Relaxed structures from a DFT study of interstitial Ni at the As core of the 30° Shockley partial in GaAs (F-43m)

They can include metastable forms and reference structures, such as a clean host or a free molecule. Learned potentials proposed many of the starting structures, and made any amorphous part.

The defect in the dipole's cell (As288Ga288Ni, charge +2, net moment 0.2 μB), relaxed in r2SCAN:
577
Lattice="21.4436 -19.6645 0.9696 20.3312 19.6645 -0.8532 0 0 16.0337" pbc="T T T"
As 12.493 9.411 -0.361
Ga 28.722 10.219 -0.286
As 17.194 6.132 -0.182
As 24.151 6.121 -0.152
Ga 19.518 6.941 -0.152
Ga 26.458 6.934 -0.205
As 19.487 9.395 -0.166
As 26.425 9.386 -0.21
Ga 14.83 10.216 -0.234
Ga 21.805 10.206 -0.161
As 14.854 12.677 -0.208
Ga 24.115 13.477 -0.153
As 21.915 2.851 -0.07
Ga 17.274 3.68 -0.113
Ga 24.221 3.669 -0.096
As 21.805 12.663 -0.126
Ga 17.185 13.487 -0.137
As 17.251 15.945 -0.05
As 24.14 15.934 -0.078
Ga 22.029 0.398 0.047
Ga 19.581 16.777 -0.025
As 12.944 -0.471 0.133
Ga 15.205 0.396 0.058
Ga 26.862 -2.858 0.238
Ga 12.993 -2.933 0.291
As 31.641 -3.587 0.395
Ga 10.728 -6.313 0.479
Ga 31.621 -6.068 0.495
As 10.759 -3.899 0.504
As 8.389 -7.01 0.597
Ga 6.103 -2.897 0.724
Ga 33.996 -2.811 0.858
As 6.138 -0.419 0.881
Ga 3.896 0.451 0.966
As 41.223 -0.423 1.096
Ga 38.933 0.413 1.161
As 4.233 2.89 1.188
As 34.163 -0.37 1.285
Ga 6.606 3.689 1.283
As 6.638 6.146 1.361
Ga 34.489 3.745 1.505
As 34.527 6.186 1.54
Ga 8.974 6.944 1.571
Ga 11.328 10.257 1.619
As 11.478 2.82 1.732
As 32.191 2.99 1.677
As 13.696 6.138 1.728
Ga 29.909 6.992 1.673
As 29.891 9.432 1.695
Ga 13.785 3.687 1.834
As 27.622 6.132 1.791
Ga 16.025 6.952 1.809
As 16.002 9.407 1.784
As 22.959 9.388 1.84
Ga 18.327 10.215 1.836
Ga 25.269 10.197 1.803
As 25.259 12.649 1.834
As 9.564 -0.635 1.873
As 18.437 2.856 1.917
As 25.383 2.854 1.912
Ga 20.751 3.67 1.923
Ga 27.682 3.676 1.852
As 20.679 6.123 1.862
Ga 22.992 6.934 1.852
As 18.339 12.672 1.871
Ga 20.659 13.488 1.888
As 23.22 -0.42 2.05
As 30.043 -0.412 1.955
Ga 25.522 0.401 2.011
As 20.709 15.945 1.972
Ga 23.025 16.776 1.954
As 16.274 -0.42 2.116
Ga 11.76 0.391 2.08
Ga 18.576 0.406 2.069
As 18.73 -16.789 2.207
Ga 21.041 -15.954 2.17
As 21.044 -3.685 2.192
Ga 16.412 -2.873 2.221
Ga 23.358 -2.871 2.193
As 21.106 -13.5 2.25
Ga 16.498 -12.67 2.313
Ga 23.424 -12.68 2.257
As 16.503 -10.22 2.338
As 23.449 -10.225 2.287
Ga 18.811 -9.406 2.291
Ga 25.773 -9.412 2.33
As 18.79 -6.953 2.276
As 25.767 -6.956 2.305
Ga 21.102 -6.138 2.258
As 14.119 -3.709 2.313
As 28.052 -3.679 2.285
Ga 30.372 -2.824 2.322
Ga 14.157 -6.164 2.356
Ga 28.092 -6.134 2.378
Ga 9.552 -3.031 2.45
Ga 32.168 0.65 2.383
As 30.447 -10.249 2.484
Ga 11.877 -9.448 2.47
As 11.863 -7.005 2.502
As 32.792 -6.933 2.534
Ga 7.23 -6.211 2.618
As 7.244 -3.766 2.674
Ga 35.133 -6.15 2.755
As 35.189 -3.692 2.842
Ga 7.48 0.416 2.789
Ga 37.543 -2.891 2.931
As 2.83 -0.422 2.974
Ga 0.545 0.424 3.032
As 37.79 -0.437 3.147
Ga 35.505 0.365 3.251
As 7.811 2.828 3.266
As 35.617 2.853 3.462
Ga 10.18 3.6 3.63
As 10.165 6.081 3.596
Ga 33.379 6.985 3.564
As 12.494 9.411 3.65
Ga 31.085 3.843 3.691
As 31.051 6.257 3.682
Ga 12.495 6.939 3.704
Ga 28.736 10.217 3.72
As 28.842 2.857 3.844
As 17.193 6.128 3.829
Ga 26.465 6.944 3.801
As 19.489 9.396 3.842
As 26.431 9.396 3.797
Ga 14.827 10.223 3.776
Ga 21.807 10.209 3.848
As 14.846 12.685 3.804
As 14.949 2.853 3.87
As 21.919 2.853 3.937
Ga 17.27 3.675 3.907
Ga 24.223 3.669 3.911
As 24.159 6.123 3.854
Ga 19.515 6.94 3.859
As 21.814 12.667 3.881
Ga 17.177 13.489 3.877
Ga 24.127 13.484 3.855
As 24.176 15.945 3.928
Ga 22.062 0.402 4.043
Ga 28.915 0.377 3.98
As 17.233 15.946 3.97
Ga 19.56 16.776 3.988
As 19.765 -0.418 4.065
As 26.628 -0.423 4.058
Ga 15.063 0.406 4.095
As 22.188 -16.781 4.165
Ga 17.576 -15.963 4.227
Ga 24.518 -15.946 4.173
As 17.579 -3.692 4.221
As 24.531 -3.691 4.22
Ga 19.881 -2.87 4.187
As 12.739 -0.437 4.199
As 17.639 -13.505 4.301
As 24.583 -13.493 4.263
Ga 19.948 -12.681 4.262
Ga 26.913 -12.681 4.327
As 19.965 -10.225 4.292
As 26.95 -10.221 4.346
Ga 22.281 -9.408 4.288
As 15.329 -6.966 4.345
As 22.266 -6.954 4.271
Ga 17.633 -6.144 4.282
Ga 24.587 -6.144 4.294
Ga 12.943 -2.888 4.305
Ga 26.85 -2.866 4.254
As 13.05 -10.244 4.442
Ga 15.349 -9.415 4.354
As 29.297 -6.929 4.408
As 31.659 -3.584 4.399
Ga 29.282 -9.399 4.46
Ga 10.674 -6.158 4.497
Ga 31.628 -6.066 4.5
As 10.646 -3.681 4.523
As 8.383 -6.999 4.606
Ga 6.163 -2.908 4.725
As 6.392 -0.442 4.835
Ga 34.037 -2.847 4.852
Ga 4.075 0.422 4.942
Ga 32.252 0.646 4.866
As 41.152 -0.423 5.126
Ga 38.863 0.416 5.203
As 4.247 2.878 5.193
As 34.378 -0.435 5.28
Ga 6.593 3.689 5.254
As 6.644 6.147 5.36
Ga 34.509 3.75 5.483
As 34.535 6.19 5.549
As 32.228 2.971 5.642
Ga 8.982 6.941 5.556
Ga 11.326 10.261 5.625
As 11.391 2.788 5.721
As 13.678 6.118 5.737
Ga 29.904 7 5.712
As 29.89 9.437 5.716
Ga 13.728 3.656 5.826
Ga 27.673 3.68 5.831
As 27.617 6.136 5.8
Ga 16.011 6.939 5.815
As 15.997 9.398 5.789
As 22.959 9.387 5.848
Ga 18.324 10.209 5.842
Ga 25.269 10.194 5.812
As 25.256 12.645 5.847
As 18.447 2.858 5.925
As 25.377 2.854 5.922
Ga 20.757 3.672 5.932
As 20.683 6.124 5.869
Ga 22.995 6.934 5.858
As 18.341 12.666 5.875
Ga 20.66 13.486 5.892
Ga 23.029 16.78 5.947
As 30.242 -0.354 5.95
Ga 18.598 0.408 6.045
Ga 25.484 0.4 6.049
As 20.715 15.944 5.97
As 16.307 -0.423 6.065
As 23.193 -0.423 6.076
As 18.716 -16.786 6.218
Ga 21.031 -15.952 6.179
As 21.041 -3.686 6.206
Ga 16.414 -2.875 6.214
Ga 23.353 -2.873 6.205
As 21.101 -13.498 6.259
Ga 16.503 -12.667 6.319
Ga 23.418 -12.672 6.266
As 23.449 -10.217 6.295
Ga 18.812 -9.405 6.303
Ga 25.775 -9.403 6.339
As 18.789 -6.953 6.29
As 25.775 -6.945 6.312
Ga 14.162 -6.165 6.35
Ga 21.101 -6.14 6.27
As 14.122 -3.71 6.29
As 28.075 -3.657 6.289
Ga 30.401 -2.786 6.32
Ga 11.624 0.384 6.268
As 16.504 -10.218 6.351
Ga 11.878 -9.452 6.447
As 11.868 -7.012 6.446
Ga 28.102 -6.117 6.383
As 30.448 -10.251 6.488
As 32.788 -6.93 6.545
Ga 7.226 -6.218 6.633
Ga 9.521 -3.013 6.633
As 7.224 -3.777 6.716
Ga 35.128 -6.148 6.775
As 35.174 -3.688 6.878
As 2.862 -0.416 6.915
Ga 7.347 0.438 6.949
Ga 37.523 -2.879 6.953
Ga 0.575 0.425 6.992
As 37.705 -0.419 7.203
As 9.513 -0.615 7.251
Ga 35.407 0.441 7.34
As 7.755 2.859 7.276
As 35.599 2.898 7.482
Ga 10.142 3.615 7.624
As 10.151 6.092 7.599
Ga 33.372 6.989 7.571
Ga 31.087 3.725 7.678
As 31.07 6.177 7.681
Ga 12.485 6.941 7.707
As 12.493 9.412 7.655
Ga 28.723 10.218 7.73
As 28.815 2.882 7.843
As 17.196 6.135 7.834
Ga 26.458 6.934 7.812
As 26.426 9.386 7.806
Ga 14.828 10.217 7.782
As 14.854 12.678 7.809
Ga 29 0.438 7.915
As 14.951 2.855 7.86
As 21.917 2.851 7.949
Ga 17.265 3.685 7.904
Ga 24.222 3.669 7.922
As 24.152 6.122 7.865
Ga 19.517 6.943 7.865
As 19.488 9.396 7.851
Ga 21.804 10.206 7.856
As 21.804 12.662 7.89
Ga 17.184 13.487 7.88
Ga 24.113 13.475 7.862
As 24.135 15.931 7.937
As 26.699 -0.41 8.035
As 17.25 15.945 7.967
Ga 19.579 16.777 7.991
As 19.729 -0.416 8.083
Ga 15.215 0.415 8.07
Ga 22.031 0.398 8.064
As 22.188 -16.781 8.166
Ga 17.575 -15.958 8.241
Ga 24.515 -15.948 8.17
As 17.565 -3.687 8.23
As 24.542 -3.683 8.226
Ga 19.87 -2.869 8.197
As 12.968 -0.454 8.155
As 17.638 -13.501 8.312
As 24.583 -13.494 8.263
Ga 19.948 -12.68 8.272
Ga 26.915 -12.684 8.326
As 19.969 -10.225 8.301
Ga 22.284 -9.406 8.297
As 22.272 -6.952 8.279
Ga 17.622 -6.142 8.292
Ga 24.593 -6.138 8.301
Ga 12.987 -2.916 8.307
Ga 26.862 -2.858 8.255
As 26.948 -10.223 8.353
Ga 15.338 -9.414 8.363
As 15.314 -6.961 8.355
As 29.292 -6.928 8.415
As 31.642 -3.585 8.412
As 13.03 -10.226 8.452
Ga 29.278 -9.398 8.46
Ga 10.729 -6.31 8.491
Ga 31.622 -6.066 8.511
As 10.759 -3.898 8.499
As 8.392 -7.012 8.611
Ga 6.097 -2.902 8.733
Ga 33.996 -2.81 8.875
As 6.135 -0.426 8.874
Ga 3.898 0.448 8.979
As 41.219 -0.423 9.113
Ga 38.93 0.413 9.178
As 4.21 2.89 9.207
As 34.162 -0.369 9.302
Ga 6.567 3.698 9.261
As 6.629 6.154 9.375
Ga 34.489 3.745 9.522
As 34.528 6.186 9.558
Ga 8.967 6.956 9.552
Ga 11.326 10.259 9.631
As 11.421 2.824 9.69
As 32.192 2.99 9.695
As 13.689 6.137 9.736
Ga 29.909 6.993 9.691
As 29.891 9.433 9.713
As 9.58 -0.619 9.778
Ga 13.74 3.684 9.815
As 27.623 6.132 9.808
Ga 16.018 6.949 9.822
As 16 9.405 9.8
Ga 25.27 10.199 9.819
As 25.261 12.651 9.848
As 18.436 2.857 9.93
As 25.384 2.854 9.93
Ga 20.749 3.672 9.94
Ga 27.682 3.676 9.869
As 20.679 6.124 9.878
Ga 22.993 6.935 9.869
As 22.96 9.389 9.857
Ga 18.325 10.214 9.852
As 18.338 12.671 9.887
Ga 20.657 13.486 9.904
As 30.042 -0.411 9.972
Ga 25.522 0.401 10.028
As 20.708 15.944 9.989
Ga 23.023 16.773 9.968
As 16.286 -0.418 10.124
As 23.22 -0.42 10.067
Ga 11.758 0.412 10.077
Ga 18.583 0.408 10.086
As 18.726 -16.789 10.223
Ga 21.034 -15.953 10.183
As 21.045 -3.685 10.209
Ga 16.415 -2.871 10.235
Ga 23.358 -2.872 10.21
As 21.104 -13.5 10.266
Ga 16.498 -12.671 10.33
Ga 23.422 -12.678 10.272
As 23.448 -10.223 10.304
Ga 18.812 -9.406 10.308
Ga 25.771 -9.408 10.345
As 18.791 -6.953 10.293
As 25.766 -6.953 10.322
Ga 21.103 -6.138 10.275
As 14.12 -3.705 10.323
As 28.051 -3.678 10.302
Ga 30.372 -2.823 10.339
As 16.504 -10.221 10.355
Ga 14.158 -6.161 10.371
Ga 28.092 -6.133 10.394
Ga 9.552 -3.008 10.422
Ga 32.168 0.651 10.4
As 30.443 -10.24 10.492
Ga 11.877 -9.446 10.487
As 11.864 -7.001 10.515
As 32.792 -6.931 10.551
Ga 7.234 -6.208 10.628
As 7.25 -3.763 10.679
Ga 35.133 -6.15 10.771
Ga 7.494 0.417 10.753
As 35.189 -3.691 10.86
Ga 37.543 -2.891 10.949
As 2.824 -0.425 10.983
Ga 0.541 0.423 11.049
As 37.789 -0.437 11.165
As 7.783 2.835 11.246
Ga 35.504 0.365 11.269
As 35.617 2.853 11.48
Ga 10.136 3.644 11.578
As 10.151 6.111 11.585
Ga 33.379 6.987 11.581
Ga 31.086 3.844 11.708
As 31.051 6.258 11.699
Ga 12.491 6.938 11.71
As 12.493 9.41 11.665
Ga 28.737 10.22 11.737
As 17.188 6.127 11.843
Ga 26.466 6.946 11.817
As 26.432 9.398 11.813
Ga 14.826 10.222 11.791
As 14.845 12.685 11.821
As 14.929 2.852 11.86
As 28.843 2.858 11.861
Ga 17.261 3.674 11.914
Ga 24.223 3.67 11.928
As 24.159 6.124 11.871
Ga 19.513 6.939 11.875
As 19.488 9.394 11.858
Ga 21.806 10.208 11.864
As 21.814 12.666 11.897
Ga 17.177 13.488 11.893
Ga 24.127 13.483 11.869
As 24.177 15.943 11.943
Ga 28.915 0.377 11.998
As 21.919 2.853 11.953
As 17.234 15.946 11.988
Ga 19.56 16.775 12.006
As 19.766 -0.418 12.083
As 26.628 -0.423 12.076
Ga 15.077 0.409 12.096
Ga 22.063 0.402 12.062
As 22.173 -16.781 12.181
Ga 17.576 -15.963 12.244
Ga 24.496 -15.945 12.182
As 17.58 -3.691 12.236
As 24.532 -3.691 12.238
Ga 19.882 -2.87 12.204
As 12.75 -0.433 12.183
As 17.64 -13.505 12.318
As 24.578 -13.493 12.278
Ga 19.949 -12.682 12.279
Ga 26.907 -12.675 12.337
As 19.966 -10.226 12.31
Ga 22.282 -9.409 12.305
As 22.266 -6.954 12.288
Ga 17.633 -6.145 12.299
Ga 24.587 -6.144 12.312
Ga 12.954 -2.887 12.319
Ga 26.85 -2.867 12.272
As 26.947 -10.217 12.363
Ga 15.35 -9.416 12.37
As 15.329 -6.966 12.36
As 29.297 -6.93 12.425
As 31.659 -3.584 12.417
As 13.05 -10.242 12.46
Ga 29.281 -9.401 12.474
Ga 10.673 -6.15 12.506
Ga 31.627 -6.067 12.517
As 10.647 -3.662 12.508
As 8.383 -6.993 12.62
Ga 6.165 -2.915 12.726
As 6.398 -0.453 12.809
Ga 34.037 -2.848 12.869
Ga 4.076 0.416 12.944
Ga 32.253 0.646 12.883
As 41.152 -0.424 13.144
Ga 38.863 0.416 13.222
As 4.225 2.873 13.197
Ga 6.561 3.683 13.219
As 34.378 -0.435 13.298
As 6.634 6.141 13.37
Ga 34.51 3.75 13.501
As 34.536 6.19 13.565
Ga 8.97 6.936 13.554
Ga 11.325 10.257 13.641
As 11.367 2.86 13.664
As 32.229 2.971 13.658
Ga 29.904 7.001 13.729
As 29.889 9.439 13.733
Ga 27.673 3.681 13.847
As 13.669 6.109 13.751
As 27.617 6.137 13.816
Ga 16.01 6.935 13.831
As 15.994 9.395 13.806
Ga 25.27 10.196 13.829
As 18.441 2.856 13.935
As 25.377 2.854 13.938
Ga 13.778 3.646 13.856
Ga 20.754 3.671 13.946
As 20.682 6.124 13.885
Ga 22.995 6.934 13.874
As 22.96 9.388 13.865
Ga 18.323 10.206 13.859
As 25.256 12.649 13.863
As 18.34 12.665 13.892
Ga 20.661 13.485 13.908
As 30.242 -0.354 13.968
As 20.717 15.943 13.987
Ga 23.033 16.78 13.965
As 16.301 -0.423 14.081
As 23.193 -0.423 14.094
Ga 18.596 0.406 14.062
Ga 25.484 0.4 14.066
As 18.716 -16.787 14.238
Ga 21.03 -15.952 14.199
As 21.041 -3.686 14.223
Ga 16.416 -2.877 14.229
Ga 23.353 -2.874 14.223
Ga 11.692 0.39 14.235
As 21.101 -13.498 14.277
Ga 16.504 -12.667 14.336
Ga 23.418 -12.672 14.282
As 23.449 -10.218 14.313
Ga 18.813 -9.405 14.32
As 18.789 -6.952 14.307
As 25.775 -6.946 14.331
Ga 21.101 -6.14 14.287
As 14.123 -3.714 14.304
As 28.075 -3.659 14.307
Ga 30.401 -2.787 14.337
As 16.505 -10.218 14.367
Ga 25.775 -9.404 14.358
Ga 14.163 -6.169 14.365
Ga 28.103 -6.12 14.401
As 30.446 -10.255 14.506
Ga 11.876 -9.447 14.462
As 11.864 -7.003 14.46
As 32.787 -6.933 14.563
Ga 9.545 -3.065 14.638
Ga 7.229 -6.216 14.651
As 7.224 -3.767 14.73
Ga 35.127 -6.149 14.791
Ni 9.648 1.524 14.792
As 35.174 -3.689 14.895
As 2.873 -0.416 14.929
Ga 7.285 0.408 14.939
Ga 37.523 -2.88 14.97
Ga 0.581 0.423 15.007
As 37.705 -0.419 15.22
As 7.719 2.859 15.244
As 9.454 -0.676 15.403
Ga 35.408 0.44 15.357
As 35.6 2.898 15.5
As 10.145 6.117 15.623
Ga 33.372 6.991 15.587
Ga 10.284 3.682 15.718
Ga 31.087 3.725 15.694
As 31.07 6.177 15.697
Ga 12.498 6.941 15.73
Ga 29 0.438 15.932
As 14.957 2.84 15.895
As 28.815 2.882 15.859
As 19.725 -0.417 16.101
As 26.7 -0.41 16.052
As 22.194 -16.782 16.186
Ga 24.521 -15.948 16.188
As 17.563 -3.686 16.248
As 24.542 -3.684 16.244
Ga 19.869 -2.869 16.214
Ga 17.576 -15.958 16.261
As 17.639 -13.501 16.329
As 24.584 -13.495 16.28
Ga 19.949 -12.68 16.291
Ga 26.916 -12.691 16.344
As 19.969 -10.225 16.319
Ga 22.285 -9.407 16.315
As 22.272 -6.952 16.296
Ga 17.621 -6.142 16.309
Ga 24.593 -6.138 16.319
As 26.95 -10.229 16.372
Ga 15.338 -9.415 16.38
As 15.314 -6.961 16.372
As 29.293 -6.934 16.434
As 13.029 -10.224 16.467
Ga 29.28 -9.406 16.483
